Relaxed crystal structures

Ti3InO (Cmcm), relaxed in r2SCAN+rVV10:
{"group": "Cmcm", "cell": {"a": 3.046, "b": 11.046, "c": 8.759}, "sites": [["Ti", "4c", 0, 0.0228, 0.25], ["Ti", "8f", 0, 0.3781, 0.0229], ["In", "4c", 0, 0.7491, 0.25], ["O", "4a", 0, 0, 0]]}

Ti2O3 (R-3c), relaxed in r2SCAN+rVV10:
{"group": "R-3c", "cell": {"a": 5.086, "c": 13.723}, "sites": [["Ti", "12c", 0, 0, 0.1557], ["O", "18e", 0.3148, 0, 0.25]]}

Ti4O5 (I4/m), relaxed in r2SCAN+rVV10:
{"group": "I4/m", "cell": {"a": 6.578, "c": 4.134}, "sites": [["Ti", "8h", 0.1082, 0.2838, 0], ["O", "2a", 0, 0, 0], ["O", "8h", 0.1905, 0.5914, 0]]}

Ti3O5 (C2/m), relaxed in r2SCAN+rVV10:
{"group": "C2/m", "cell": {"a": 9.706, "b": 3.818, "c": 9.284, "beta": 91.16}, "sites": [["Ti", "4i", 0.0549, 0, 0.36], ["Ti", "4i", 0.131, 0, 0.046], ["Ti", "4i", 0.2206, 0, 0.735], ["O", "4i", 0.0433, 0, 0.848], ["O", "4i", 0.1301, 0, 0.556], ["O", "4i", 0.2417, 0, 0.2436], ["O", "4i", 0.3258, 0, 0.9456], ["O", "4i", 0.4145, 0, 0.6607]]}

Ti11O18 (P1), relaxed in r2SCAN+rVV10:
{"group": "P1", "cell": {"a": 5.448, "b": 7.409, "c": 8.715, "alpha": 113.06, "beta": 105.58, "gamma": 95.96}, "sites": [["Ti", "1a", 0, 0, 0], ["Ti", "1a", 0.0009, 0.4962, 0.9965], ["Ti", "1a", 0.2748, 0.8582, 0.3484], ["Ti", "1a", 0.2805, 0.366, 0.334], ["Ti", "1a", 0.3312, 0.3346, 0.6615], ["Ti", "1a", 0.6008, 0.175, 0.9785], ["Ti", "1a", 0.6038, 0.6899, 0.9904], ["Ti", "1a", 0.6596, 0.66, 0.3269], ["Ti", "1a", 0.6617, 0.1652, 0.3304], ["Ti", "1a", 0.9524, 0.0166, 0.6687], ["Ti", "1a", 0.9603, 0.5411, 0.6654], ["O", "1a", 0.0091, 0.3035, 0.1038], ["O", "1a", 0.0301, 0.3295, 0.4539], ["O", "1a", 0.0345, 0.3199, 0.7665], ["O", "1a", 0.2304, 0.0446, 0.5558], ["O", "1a", 0.2367, 0.0415, 0.8805], ["O", "1a", 0.2636, 0.0512, 0.2299], ["O", "1a", 0.336, 0.6308, 0.7776], ["O", "1a", 0.3505, 0.6465, 0.4138], ["O", "1a", 0.3673, 0.6599, 0.1216], ["O", "1a", 0.5742, 0.3621, 0.2213], ["O", "1a", 0.5803, 0.3684, 0.5403], ["O", "1a", 0.5989, 0.3876, 0.8922], ["O", "1a", 0.6809, 0.9694, 0.4374], ["O", "1a", 0.6968, 0.9889, 0.1008], ["O", "1a", 0.7253, 0.0081, 0.795], ["O", "1a", 0.9054, 0.7183, 0.5537], ["O", "1a", 0.9061, 0.6988, 0.8937], ["O", "1a", 0.9071, 0.7, 0.2042]]}

Ti3O (P-31c), relaxed in r2SCAN+rVV10:
{"group": "P-31c", "cell": {"a": 5.12, "c": 9.445}, "sites": [["Ti", "12i", -0.0063, 0.3277, 0.6174], ["O", "2a", 0, 0, 0.25], ["O", "2c", "1/3", "2/3", 0.25]]}

Ti6O (P-31m), relaxed in r2SCAN+rVV10:
{"group": "P-31m", "cell": {"a": 5.091, "c": 4.712}, "sites": [["Ti", "6k", 0.3308, 0, 0.2602], ["O", "1a", 0, 0, 0]]}

Ti3In (P63/mmc), relaxed in r2SCAN+rVV10:
{"group": "P6_3/mmc", "cell": {"a": 5.881, "c": 4.757}, "sites": [["Ti", "6h", 0.8344, 0.6688, 0.25], ["In", "2c", "1/3", "2/3", 0.25]]}

TiIn (P4/mmm), relaxed in r2SCAN+rVV10:
{"group": "P4/mmm", "cell": {"a": 2.968, "c": 4.291}, "sites": [["Ti", "1a", 0, 0, 0], ["In", "1d", 0.5, 0.5, 0.5]]}
